Relaxed surfaces of Sc3TaN4 (P63/mmc)

Miller indices refer to the conventional cell with roughly a = 3.1 Å, c = 20.7 Å. A slab's termination, or an adsorbate's site, needn't be the most stable one. Unless it was free, the lattice is the bulk crystal's, which may come from another functional.

A (10-10) slab (32 N, 24 Sc and 8 Ta atoms), relaxed in r2SCAN:
64
Lattice="3.1147 0 0 0 20.9294 0 0 0 30.1853" pbc="T T F"
Ta 0 15.697 7.815
N 1.557 14.374 8.427
N 1.557 17.02 8.427
Sc 0 13.064 9.332
Sc 0 18.33 9.332
N 1.557 11.786 10.152
N 1.557 19.608 10.152
Ta 1.557 15.697 10.27
Sc 0 10.477 11.05
Sc 0 20.917 11.05
N 0 14.369 11.103
N 0 17.025 11.103
N 1.557 1.297 11.924
N 1.557 9.168 11.924
Sc 1.557 13.056 11.981
Sc 1.557 18.338 11.981
Sc 0 2.565 12.843
Sc 0 7.899 12.843
N 0 11.746 12.825
N 0 19.648 12.825
Ta 0 15.697 12.911
Sc 1.557 0.005 13.734
Sc 1.557 10.459 13.734
N 1.557 3.891 13.753
N 1.557 6.574 13.753
N 1.557 14.382 13.783
N 1.557 17.012 13.783
N 0 1.318 14.62
Ta 0 5.232 14.586
N 0 9.147 14.62
Sc 0 13.074 14.667
Sc 0 18.32 14.667
Sc 1.557 2.609 15.519
Sc 1.557 7.856 15.519
N 1.557 11.782 15.566
Ta 1.557 15.697 15.599
N 1.557 19.612 15.566
N 0 3.917 16.402
N 0 6.548 16.402
N 0 14.356 16.432
N 0 17.038 16.432
Sc 0 10.47 16.451
Sc 0 20.924 16.451
Ta 1.557 5.232 17.274
Sc 1.557 13.03 17.343
Sc 1.557 18.364 17.343
N 1.557 1.281 17.36
N 1.557 9.183 17.36
Sc 0 2.591 18.205
Sc 0 7.873 18.205
N 0 11.761 18.261
N 0 19.633 18.261
Sc 1.557 0.012 19.136
N 1.557 3.904 19.082
N 1.557 6.561 19.082
Sc 1.557 10.452 19.136
Ta 0 5.232 19.915
N 0 1.321 20.033
N 0 9.144 20.033
Sc 1.557 2.599 20.853
Sc 1.557 7.865 20.853
N 0 3.909 21.758
N 0 6.556 21.758
Ta 1.557 5.232 22.37
